Relaxed structures: P61 In2Se3(10-10) on P3121 BiPO4(10-10)

1 cell of In2Se3(10-10) on 3 of BiPO4(10-10), with [1-210] along [1-210]; the film is strained by +0.1% and −3.5% in the plane and +2.0% along its normal. The learned potential PET-MAD placed the film on the substrate, for up to three pairs of terminations. DFT then relaxed up to 6 Å on each side of the interface, with the rest of the substrate held and the rest of the film rigid, and the same atoms of each slab alone.

The interface (27 Bi, 48 In, 108 O, 27 P and 72 Se atoms), relaxed in r2SCAN+rVV10:
282
Lattice="0 6.9527 0 -19.3316 0 0 0 0 56" pbc="T T F"
O -16.179 1.687 6.66
O -9.736 1.687 6.66
O -3.292 1.687 6.66
O -14.178 0.032 6.949
O -7.734 0.032 6.949
O -1.29 0.032 6.949
P -15.045 1.02 7.641
P -8.601 1.02 7.641
P -2.158 1.02 7.641
Bi -17.862 1.081 7.835
Bi -11.418 1.081 7.835
Bi -4.974 1.081 7.835
O -14.106 2.151 8.2
O -7.662 2.151 8.2
O -1.218 2.151 8.2
O -16.125 4.658 8.698
O -9.681 4.658 8.698
O -3.237 4.658 8.698
O -15.985 0.531 8.822
O -9.541 0.531 8.822
O -3.097 0.531 8.822
O -18.079 2.928 8.927
O -11.636 2.928 8.927
O -5.192 2.928 8.927
Bi -14.087 3.725 9.668
Bi -7.643 3.725 9.668
Bi -1.199 3.725 9.668
P -17.053 3.914 9.669
P -10.609 3.914 9.669
P -4.165 3.914 9.669
O -16.057 3.066 10.545
O -9.613 3.066 10.545
O -3.17 3.066 10.545
O -17.978 4.788 10.536
O -11.534 4.788 10.536
O -5.09 4.788 10.536
O -13.709 1.937 11.03
O -7.265 1.937 11.03
O -0.821 1.937 11.03
O -13.998 4.829 11.885
O -7.555 4.829 11.885
O -1.111 4.829 11.885
O -18.516 0.257 11.966
O -12.072 0.257 11.966
O -5.628 0.257 11.966
P -12.888 1.528 12.273
P -6.444 1.528 12.273
P 0 1.528 12.273
Bi -16.11 1.666 12.513
Bi -9.666 1.666 12.513
Bi -3.222 1.666 12.513
O -18.304 2.611 12.648
O -11.86 2.611 12.648
O -5.416 2.611 12.648
O -16.063 6.088 12.628
O -9.619 6.088 12.628
O -3.175 6.088 12.628
Bi -18.258 5.143 12.763
Bi -11.814 5.143 12.763
Bi -5.37 5.143 12.763
P -15.036 5.004 13.003
P -8.592 5.004 13.003
P -2.148 5.004 13.003
O -15.878 3.75 13.281
O -9.434 3.75 13.281
O -2.99 3.75 13.281
O -13.915 1.31 13.399
O -7.471 1.31 13.399
O -1.028 1.31 13.399
O -14.194 5.39 14.228
O -7.75 5.39 14.228
O -1.306 5.39 14.228
O -16.342 1.289 14.702
O -9.898 1.289 14.702
O -3.454 1.289 14.702
O -18.211 6.508 14.897
O -11.767 6.508 14.897
O -5.323 6.508 14.897
Bi -13.962 0.144 15.649
Bi -7.518 0.144 15.649
Bi -1.074 0.144 15.649
P -17.184 0.421 15.649
P -10.74 0.421 15.649
P -4.296 0.421 15.649
O -16.156 6.508 16.4
O -9.712 6.508 16.4
O -3.268 6.508 16.4
O -18.026 1.289 16.595
O -11.582 1.289 16.595
O -5.138 1.289 16.595
O -13.73 5.39 17.07
O -7.286 5.39 17.07
O -0.842 5.39 17.07
O -14.008 1.31 17.898
O -7.564 1.31 17.898
O -1.12 1.31 17.898
O -18.49 3.75 18.017
O -12.046 3.75 18.017
O -5.602 3.75 18.017
P -12.888 5.004 18.294
P -6.444 5.004 18.294
P 0 5.004 18.294
Bi -16.11 5.143 18.535
Bi -9.666 5.143 18.535
Bi -3.222 5.143 18.535
O -16.063 2.611 18.65
O -9.619 2.611 18.65
O -3.175 2.611 18.65
O -18.304 6.088 18.669
O -11.86 6.088 18.669
O -5.416 6.088 18.669
Bi -18.258 1.666 18.784
Bi -11.814 1.666 18.784
Bi -5.37 1.666 18.784
P -8.572 1.55 19.019
P -2.134 1.539 19.022
P -15.007 1.559 19.034
O -15.798 0.288 19.419
O -9.384 0.287 19.362
O -2.927 0.272 19.353
O -13.932 4.789 19.42
O -7.484 4.803 19.422
O -1.03 4.782 19.426
O -7.637 2.057 20.116
O -14.107 2.032 20.193
O -1.174 1.992 20.152
O -5.353 3.152 20.695
O -18.227 3.164 20.8
O -11.814 3.226 20.8
O -16.317 4.843 20.849
O -3.488 4.84 20.83
O -9.892 4.857 20.818
Bi -1.07 3.579 21.616
Bi -13.8 3.681 21.615
P -4.231 3.725 21.595
P -17.104 3.774 21.649
Bi -7.384 3.537 21.705
P -10.633 3.802 21.655
O -3.125 2.648 21.87
O -18.131 0.248 21.993
O -11.801 0.32 22.038
O -16.05 2.691 22.031
O -9.62 2.678 21.951
O -7.265 1.51 22.468
O -4.97 0.479 22.575
Bi -16.124 0.488 22.827
O -0.72 1.765 22.79
O -13.667 1.92 22.84
O -4.905 3.999 22.93
O -11.278 4.335 22.934
O -17.73 4.364 22.904
P -18.954 0.809 23.194
P -12.553 0.902 23.201
P -6.338 0.58 23.293
Bi -9.488 0.578 23.389
O -7.195 6.309 23.537
O -17.782 1.581 23.972
O -0.215 6.634 24.003
O -13.378 6.825 24.02
O -11.489 1.594 24.127
Bi -3.882 1.771 24.076
O -5.95 1.343 24.613
Se -8.45 2.877 24.79
In -17.842 3.666 24.962
In -10.916 3.617 25.083
Se -1.014 3.47 25.348
Se -16.392 5.886 25.302
Se -3.77 6.149 25.262
Se -13.532 3.863 25.398
In -1.273 5.934 25.689
Se -10.279 6.118 25.822
In -12.844 6.334 25.995
Se -4.742 2.881 26.994
Se -16.948 2.802 27.348
Se -7.237 6.877 27.279
In -4.665 0.31 27.441
In -7.814 2.515 27.356
In -17.034 0.186 27.512
Se -0.49 0.547 27.507
In -14.341 2.773 27.575
Se -10.515 2.395 27.652
Se -14.082 0.266 28.035
Se -1.343 3.38 29.235
In -4.221 3.795 29.394
Se -10.531 6.289 29.436
In -0.849 5.892 29.506
In -11.19 3.796 29.647
Se -17.313 5.619 29.633
In -7.917 6.042 29.631
Se -7.113 3.601 29.69
Se -13.82 4.114 29.716
Se -3.792 6.347 29.67
Se -16.727 2.556 31.512
Se -7.792 0.74 31.627
Se -4.087 2.334 31.64
In -17.569 0.153 31.735
In -1.466 2.509 31.668
Se -13.493 6.951 31.683
In -10.61 0.401 31.845
Se -0.866 0.004 31.893
In -13.853 2.566 31.879
Se -11.016 2.949 32.062
Se -4.544 6.274 33.384
Se -7.315 3.641 33.578
In -4.687 3.732 33.736
Se -0.594 3.868 33.663
In -7.37 6.269 33.758
In -17.051 3.547 33.906
In -14.343 6.063 33.934
Se -10.25 5.941 34.01
Se -16.979 6.174 34.087
Se -14.203 3.522 34.277
Se -1.328 6.839 35.599
In -4.159 0.287 35.774
In -0.932 2.437 35.818
Se -10.546 2.849 35.765
In -7.917 2.688 35.923
In -11.143 0.34 36
Se -13.771 0.534 36.02
Se -17.427 2.102 36.031
Se -3.809 2.854 35.98
Se -7.033 0.299 36.154
Se -16.727 6.032 37.877
Se -13.493 3.475 38.048
Se -7.792 4.216 37.991
Se -4.087 5.811 38.005
In -1.466 5.985 38.032
In -17.569 3.629 38.099
In -10.61 3.877 38.21
In -13.853 6.042 38.243
Se -0.866 3.48 38.258
Se -11.016 6.425 38.427
Se -4.544 2.798 39.748
Se -7.315 0.165 39.943
Se -0.594 0.391 40.027
In -4.687 0.256 40.1
In -7.37 2.793 40.122
In -17.051 0.071 40.271
In -14.343 2.587 40.298
Se -10.25 2.465 40.375
Se -16.979 2.698 40.452
Se -14.203 0.046 40.641
Se -1.328 3.363 41.964
In -4.159 3.764 42.139
Se -10.546 6.325 42.129
In -0.932 5.914 42.183
In -7.917 6.164 42.287
Se -3.809 6.33 42.344
In -11.143 3.817 42.365
Se -13.771 4.011 42.385
Se -17.427 5.579 42.396
Se -7.033 3.776 42.518
Se -7.799 0.782 44.32
In -1.451 2.434 44.334
Se -16.77 2.554 44.335
Se -4.104 2.373 44.372
In -17.531 0.109 44.507
Se -13.456 6.924 44.521
In -10.642 0.418 44.557
In -13.94 2.546 44.624
Se -0.854 6.899 44.632
Se -11.021 2.978 44.807
Se -4.547 6.436 45.844
Se -7.066 3.638 46.271
Se -0.779 3.841 46.31
In -4.286 3.964 46.415
In -7.291 6.25 46.395
In -17.063 3.469 46.807
In -14.316 6.041 46.816
Se -10.131 6.115 46.82
Se -16.961 6.133 46.85
Se -14.219 3.448 47.049
In -4.098 0.551 48.202
In -11.341 0.844 48.348
In -0.882 2.1 48.277
In -7.974 2.425 48.291
Se -3.678 3.09 48.724
Se -6.751 0.223 48.864
Se -1.785 6.727 48.894
Se -13.633 0.205 49.027
Se -17.786 2.412 49.007
Se -10.195 2.885 49.338

The strained slab of P61 In2Se3(10-10) alone (48 In and 72 Se atoms), relaxed in r2SCAN+rVV10:
120
Lattice="0 6.9527 0 -19.3316 0 0 0 0 38.4" pbc="T T F"
Se -0.569 3.461 6.858
Se -8.191 3.868 7.233
Se -3.987 6.093 7.188
Se -13.288 3.131 7.446
Se -16.436 6.036 7.365
Se -11.506 6.506 7.406
In -10.655 4.127 7.904
In -1.672 5.504 7.86
In -17.697 3.839 7.981
In -13.83 5.646 8.034
Se -4.45 2.845 9.178
In -7.169 2.895 9.338
Se -7.284 0.223 9.367
In -4.638 0.229 9.409
Se -0.475 0.227 9.395
In -16.923 0.146 9.79
In -13.295 2.109 9.818
Se -16.59 2.696 9.888
Se -10.588 2.413 9.969
Se -14.205 6.752 10.387
Se -1.341 3.345 11.431
In -4.204 3.777 11.618
Se -10.503 6.358 11.586
In -0.91 5.904 11.656
In -7.843 6.204 11.702
Se -3.776 6.35 11.711
Se -13.808 3.813 11.79
Se -7.087 3.752 11.833
In -11.181 3.923 11.944
Se -17.436 5.567 11.86
Se -16.71 2.53 13.716
Se -7.775 0.714 13.831
Se -4.069 2.309 13.844
In -17.551 0.127 13.939
In -1.449 2.483 13.872
Se -13.476 6.926 13.887
In -10.592 0.375 14.049
In -13.835 2.541 14.083
Se -0.848 6.931 14.097
Se -10.999 2.923 14.266
Se -4.527 6.249 15.588
Se -7.297 3.615 15.782
In -4.669 3.707 15.94
Se -0.576 3.842 15.867
In -7.353 6.244 15.962
In -17.034 3.521 16.11
In -14.326 6.037 16.138
Se -10.233 5.916 16.214
Se -16.962 6.149 16.291
Se -14.185 3.496 16.481
Se -1.311 6.814 17.803
In -4.141 0.262 17.978
In -0.914 2.412 18.023
Se -10.528 2.823 17.969
In -7.899 2.663 18.127
In -11.126 0.315 18.204
Se -13.753 0.509 18.224
Se -17.41 2.077 18.235
Se -3.792 2.828 18.184
Se -7.015 0.274 18.358
Se -16.71 6.007 20.081
Se -7.775 4.191 20.195
Se -4.069 5.785 20.209
In -1.449 5.96 20.236
Se -13.476 3.449 20.252
In -17.551 3.604 20.304
In -10.592 3.852 20.414
In -13.835 6.017 20.448
Se -0.848 3.454 20.462
Se -10.999 6.399 20.631
Se -4.527 2.773 21.952
Se -7.297 0.139 22.146
Se -0.576 0.366 22.231
In -4.669 0.231 22.304
In -7.353 2.767 22.326
In -17.034 0.045 22.475
In -14.326 2.561 22.503
Se -10.233 2.44 22.579
Se -16.962 2.672 22.656
Se -14.185 0.02 22.845
Se -1.311 3.337 24.168
In -4.141 3.738 24.343
Se -10.528 6.3 24.334
In -0.914 5.888 24.387
In -7.899 6.139 24.491
Se -3.792 6.304 24.548
In -11.126 3.791 24.569
Se -13.753 3.985 24.589
Se -17.41 5.553 24.6
Se -7.015 3.75 24.722
Se -7.781 0.756 26.524
In -1.434 2.408 26.538
Se -16.752 2.528 26.539
Se -4.087 2.347 26.576
In -17.513 0.084 26.711
Se -13.439 6.899 26.725
In -10.624 0.392 26.761
In -13.922 2.52 26.828
Se -0.836 6.873 26.836
Se -11.004 2.952 27.011
Se -4.53 6.411 28.048
Se -7.048 3.612 28.475
Se -0.761 3.815 28.514
In -4.268 3.939 28.619
In -7.273 6.225 28.599
In -17.046 3.443 29.011
In -14.299 6.015 29.02
Se -10.114 6.089 29.024
Se -16.944 6.107 29.054
Se -14.201 3.423 29.253
In -4.08 0.526 30.406
In -0.864 2.075 30.481
In -7.957 2.4 30.495
In -11.323 0.819 30.552
Se -3.661 3.064 30.928
Se -6.734 0.198 31.067
Se -1.767 6.702 31.098
Se -13.615 0.18 31.231
Se -17.768 2.387 31.211
Se -10.177 2.859 31.542

The interface (27 Bi, 48 In, 108 O, 27 P and 72 Se atoms), relaxed in r2SCAN+rVV10:
282
Lattice="0 6.9527 0 -19.3316 0 0 0 0 57.6" pbc="T T F"
O -16.179 1.687 6.537
O -9.736 1.687 6.537
O -3.292 1.687 6.537
O -14.178 0.032 6.825
O -7.734 0.032 6.825
O -1.29 0.032 6.825
P -15.045 1.02 7.518
P -8.601 1.02 7.518
P -2.158 1.02 7.518
Bi -17.862 1.081 7.711
Bi -11.418 1.081 7.711
Bi -4.974 1.081 7.711
O -14.106 2.151 8.077
O -7.662 2.151 8.077
O -1.218 2.151 8.077
O -16.125 4.658 8.575
O -9.681 4.658 8.575
O -3.237 4.658 8.575
O -15.985 0.531 8.699
O -9.541 0.531 8.699
O -3.097 0.531 8.699
O -18.079 2.928 8.804
O -11.636 2.928 8.804
O -5.192 2.928 8.804
Bi -14.087 3.725 9.544
Bi -7.643 3.725 9.544
Bi -1.199 3.725 9.544
P -17.053 3.914 9.546
P -10.609 3.914 9.546
P -4.165 3.914 9.546
O -16.057 3.066 10.421
O -9.613 3.066 10.421
O -3.17 3.066 10.421
O -17.978 4.788 10.413
O -11.534 4.788 10.413
O -5.09 4.788 10.413
O -13.709 1.937 10.907
O -7.265 1.937 10.907
O -0.821 1.937 10.907
O -18.516 0.257 11.842
O -12.072 0.257 11.842
O -5.628 0.257 11.842
O -13.998 4.829 11.762
O -7.555 4.829 11.762
O -1.111 4.829 11.762
P -12.888 1.528 12.15
P -6.444 1.528 12.15
P 0 1.528 12.15
Bi -16.11 1.666 12.39
Bi -9.666 1.666 12.39
Bi -3.222 1.666 12.39
O -18.304 2.611 12.525
O -11.86 2.611 12.525
O -5.416 2.611 12.525
O -16.063 6.088 12.505
O -9.619 6.088 12.505
O -3.175 6.088 12.505
Bi -18.258 5.143 12.64
Bi -11.814 5.143 12.64
Bi -5.37 5.143 12.64
P -15.036 5.004 12.88
P -8.592 5.004 12.88
P -2.148 5.004 12.88
O -15.878 3.75 13.158
O -9.434 3.75 13.158
O -2.99 3.75 13.158
O -13.915 1.31 13.276
O -7.471 1.31 13.276
O -1.028 1.31 13.276
O -14.194 5.39 14.104
O -7.75 5.39 14.104
O -1.306 5.39 14.104
O -16.342 1.289 14.579
O -9.898 1.289 14.579
O -3.454 1.289 14.579
O -18.211 6.508 14.774
O -11.767 6.508 14.774
O -5.323 6.508 14.774
Bi -13.962 0.144 15.525
Bi -7.518 0.144 15.525
Bi -1.074 0.144 15.525
P -17.184 0.421 15.525
P -10.74 0.421 15.525
P -4.296 0.421 15.525
O -16.156 6.508 16.277
O -9.712 6.508 16.277
O -3.268 6.508 16.277
O -18.026 1.289 16.472
O -11.582 1.289 16.472
O -5.138 1.289 16.472
O -13.73 5.39 16.947
O -7.286 5.39 16.947
O -0.842 5.39 16.947
O -14.008 1.31 17.775
O -7.564 1.31 17.775
O -1.12 1.31 17.775
O -18.49 3.75 17.893
O -12.046 3.75 17.893
O -5.602 3.75 17.893
P -12.888 5.004 18.171
P -6.444 5.004 18.171
P 0 5.004 18.171
Bi -16.11 5.143 18.411
Bi -9.666 5.143 18.411
Bi -3.222 5.143 18.411
O -16.063 2.611 18.526
O -9.619 2.611 18.526
O -3.175 2.611 18.526
O -18.304 6.088 18.546
O -11.86 6.088 18.546
O -5.416 6.088 18.546
Bi -18.258 1.666 18.661
Bi -11.814 1.666 18.661
Bi -5.37 1.666 18.661
P -15.028 1.536 18.918
P -8.599 1.526 18.892
P -2.124 1.538 18.926
O -15.874 0.274 19.191
O -9.417 0.264 19.191
O -2.968 0.273 19.232
O -13.911 4.791 19.3
O -7.481 4.779 19.296
O -1.045 4.81 19.289
O -14.191 1.943 20.141
O -7.76 1.939 20.124
O -1.276 1.917 20.148
O -16.285 4.662 20.539
O -5.399 3.131 20.614
O -9.924 4.787 20.62
O -11.771 3.03 20.706
O -3.533 4.854 20.726
O -18.269 3.043 20.818
Bi -7.584 3.596 21.492
P -4.322 3.775 21.503
Bi -0.905 3.876 21.49
P -17.359 4.143 21.497
Bi -13.795 3.688 21.573
P -10.782 3.897 21.553
O -5.364 0.375 21.86
O -18.373 5.204 21.902
O -3.266 2.757 22.012
O -9.741 3.029 22.308
O -11.727 4.614 22.511
O -16.553 3.468 22.62
Bi -3.198 0.547 22.653
O -5.11 4.349 22.689
O -7.17 1.941 22.842
O -13.403 2.031 22.972
P -6.096 0.896 23.095
O -0.437 3.573 23.614
O -1.389 1.246 23.82
O -4.906 1.572 23.935
O -6.709 6.694 23.885
P -13.956 2.494 24.344
O -14.344 3.969 24.257
P -0.473 2.296 24.466
O -18.34 1.778 24.584
O -15.265 1.745 24.744
In -4.916 3.655 24.725
Bi -10.774 2.541 24.82
Bi -16.745 3.305 24.823
Se -3.342 5.709 24.946
Se -10.347 6.721 24.915
O -12.829 2.199 25.382
Se -7.479 3.731 25.417
In -7.852 6.347 25.572
O -0.983 2.69 25.868
In -3.762 0.092 27.188
Se -4.024 2.725 27.162
Se -0.973 6.494 27.271
Se -13.867 6.649 27.338
In -11.409 0.069 27.454
Se -10.098 2.35 27.503
In -0.066 1.902 27.553
Se -16.833 2.076 27.608
Se -6.692 0.046 27.713
In -6.624 2.641 27.729
Se -16.658 5.854 29.437
Se -3.896 5.629 29.488
Se -13.365 3.22 29.602
Se -7.658 3.996 29.613
In -17.372 3.434 29.714
In -1.272 5.608 29.66
Se -0.69 3.09 29.818
In -10.644 3.639 29.806
In -13.741 5.854 29.755
Se -10.784 6.205 29.85
Se -4.379 2.535 31.309
Se -7.15 6.854 31.503
Se -0.428 0.129 31.588
In -7.205 2.53 31.683
In -4.522 6.946 31.661
In -16.886 6.761 31.832
Se -10.085 2.202 31.936
In -14.178 2.324 31.859
Se -16.814 2.435 32.013
Se -14.037 6.736 32.202
Se -1.163 3.1 33.525
In -3.994 3.501 33.7
In -0.767 5.651 33.744
Se -10.381 6.062 33.69
In -7.751 5.902 33.848
In -10.978 3.554 33.925
Se -13.606 3.748 33.946
Se -3.644 6.067 33.905
Se -17.262 5.316 33.957
Se -6.868 3.513 34.079
Se -16.562 2.293 35.802
Se -7.627 0.477 35.917
Se -3.922 2.071 35.93
In -1.301 2.246 35.958
Se -13.328 6.689 35.973
In -17.404 6.843 36.025
In -10.445 0.138 36.135
In -13.687 2.303 36.169
Se -0.701 6.694 36.183
Se -10.851 2.686 36.352
Se -4.379 6.012 37.674
Se -7.15 3.378 37.868
In -4.522 3.47 38.026
Se -0.428 3.605 37.953
In -7.205 6.006 38.048
In -16.886 3.284 38.196
In -14.178 5.8 38.224
Se -10.085 5.679 38.3
Se -16.814 5.911 38.377
Se -14.037 3.259 38.567
Se -1.163 6.576 39.889
In -3.994 0.025 40.064
In -0.767 2.175 40.109
Se -10.381 2.586 40.055
In -7.751 2.425 40.213
In -10.978 0.077 40.29
Se -13.606 0.271 40.31
Se -17.262 1.839 40.321
Se -3.644 2.591 40.27
Se -6.868 0.036 40.444
Se -16.562 5.77 42.167
Se -13.328 3.212 42.338
Se -7.627 3.953 42.281
Se -3.922 5.548 42.295
In -1.301 5.723 42.322
In -17.404 3.366 42.389
Se -0.701 3.217 42.548
In -10.445 3.614 42.5
In -13.687 5.78 42.533
Se -10.851 6.162 42.717
Se -4.379 2.535 44.038
Se -7.15 6.854 44.233
Se -0.428 0.129 44.317
In -7.205 2.53 44.413
In -4.522 6.946 44.391
In -14.178 2.324 44.589
In -16.886 6.761 44.561
Se -10.085 2.202 44.665
Se -16.814 2.435 44.742
Se -14.037 6.736 44.931
Se -10.299 6.207 46.245
Se -1.096 3.036 46.343
In -0.98 5.604 46.4
In -3.952 3.313 46.516
In -10.879 3.725 46.582
Se -17.261 5.234 46.604
In -7.602 5.879 46.603
Se -3.743 5.963 46.605
Se -13.524 3.729 46.678
Se -6.997 3.407 46.822
Se -16.331 2.108 48.115
In -9.867 0.483 48.527
In -17.616 6.884 48.498
In -13.559 2.093 48.771
In -1.47 2.312 48.848
Se -0.81 6.659 48.814
Se -7.455 0.01 48.939
Se -4.004 2.438 48.911
Se -10.818 2.821 49.046
Se -12.718 6.565 48.96
In -17.106 3.266 50.299
In -14.391 5.424 50.382
Se -16.82 5.929 50.854
Se -0.143 2.937 51.012
Se -14.373 2.994 51.167

The strained slab of P61 In2Se3(10-10) alone (48 In and 72 Se atoms), relaxed in r2SCAN+rVV10:
120
Lattice="0 6.9527 0 -19.3316 0 0 0 0 40.32" pbc="T T F"
Se -4.762 6.297 7.123
Se -9.816 6.397 7.259
Se -7.184 3.361 7.424
In -4.758 3.863 7.906
In -7.461 6.021 7.992
Se -1.181 6.484 9.219
Se -17.127 2.333 9.344
Se -3.077 2.718 9.307
Se -13.691 6.807 9.347
In -11.156 6.949 9.426
In -3.936 0.248 9.519
Se -10.515 2.617 9.467
In -0.204 1.847 9.761
In -7.985 2.406 9.787
Se -6.695 0.228 10.178
Se -16.707 5.907 11.456
Se -3.888 5.564 11.595
Se -13.461 3.328 11.669
In -17.279 3.425 11.674
Se -7.614 4.066 11.669
In -1.241 5.585 11.69
In -13.651 5.991 11.76
In -10.704 3.668 11.878
Se -10.79 6.249 11.934
Se -0.645 3.097 12.027
Se -4.413 2.551 13.347
Se -7.183 6.87 13.541
Se -0.462 0.144 13.626
In -4.556 0.009 13.699
In -7.239 2.546 13.721
In -14.212 2.34 13.897
In -16.92 6.776 13.869
Se -10.119 2.218 13.973
Se -16.848 2.451 14.05
Se -14.071 6.751 14.24
Se -1.197 3.116 15.562
In -4.027 3.517 15.737
Se -10.414 6.078 15.728
In -0.8 5.667 15.781
In -7.785 5.917 15.886
Se -3.678 6.083 15.943
In -11.012 3.57 15.963
Se -13.639 3.764 15.983
Se -17.296 5.332 15.994
Se -6.901 3.529 16.117
Se -16.596 2.309 17.84
Se -7.661 0.493 17.954
Se -3.955 2.087 17.968
In -1.335 2.262 17.995
Se -13.362 6.704 18.011
In -17.437 6.858 18.062
In -10.479 0.154 18.173
In -13.721 2.319 18.206
Se -0.734 6.709 18.221
Se -10.885 2.701 18.39
Se -4.413 6.027 19.711
Se -7.183 3.394 19.906
Se -0.462 3.621 19.99
In -4.556 3.485 20.064
In -7.239 6.022 20.085
In -16.92 3.3 20.234
Se -10.119 5.694 20.338
In -14.212 5.816 20.262
Se -16.848 5.927 20.415
Se -14.071 3.275 20.604
Se -1.197 6.592 21.927
In -4.027 0.041 22.102
In -0.8 2.19 22.146
Se -10.414 2.602 22.093
In -11.012 0.093 22.328
Se -13.639 0.287 22.348
In -7.785 2.441 22.25
Se -3.678 2.607 22.307
Se -17.296 1.855 22.359
Se -6.901 0.052 22.481
Se -16.596 5.785 24.204
Se -7.661 3.969 24.319
Se -3.955 5.564 24.332
Se -13.362 3.228 24.376
In -17.437 3.382 24.427
In -1.335 5.738 24.36
In -10.479 3.63 24.538
Se -0.734 3.233 24.586
In -13.721 5.795 24.571
Se -10.885 6.178 24.755
Se -4.413 2.551 26.076
Se -7.183 6.87 26.27
In -4.556 0.009 26.428
Se -0.462 0.144 26.355
In -7.239 2.546 26.45
In -14.212 2.34 26.626
In -16.92 6.776 26.599
Se -10.119 2.218 26.703
Se -16.848 2.451 26.78
Se -14.071 6.751 26.969
Se -10.332 6.223 28.282
Se -1.13 3.052 28.381
In -1.013 5.62 28.437
In -3.986 3.329 28.554
In -10.912 3.741 28.619
Se -17.295 5.25 28.642
In -7.636 5.895 28.641
Se -3.777 5.979 28.643
Se -13.558 3.745 28.716
Se -7.03 3.423 28.859
Se -16.365 2.124 30.153
In -17.649 6.9 30.536
In -9.9 0.499 30.564
In -13.593 2.109 30.808
In -1.503 2.328 30.886
Se -4.037 2.454 30.948
Se -0.843 6.675 30.852
Se -7.489 0.026 30.977
Se -12.752 6.581 30.997
Se -10.852 2.837 31.084
In -17.14 3.282 32.337
In -14.425 5.44 32.42
Se -16.854 5.944 32.891
Se -0.177 2.952 33.05
Se -14.406 3.01 33.205
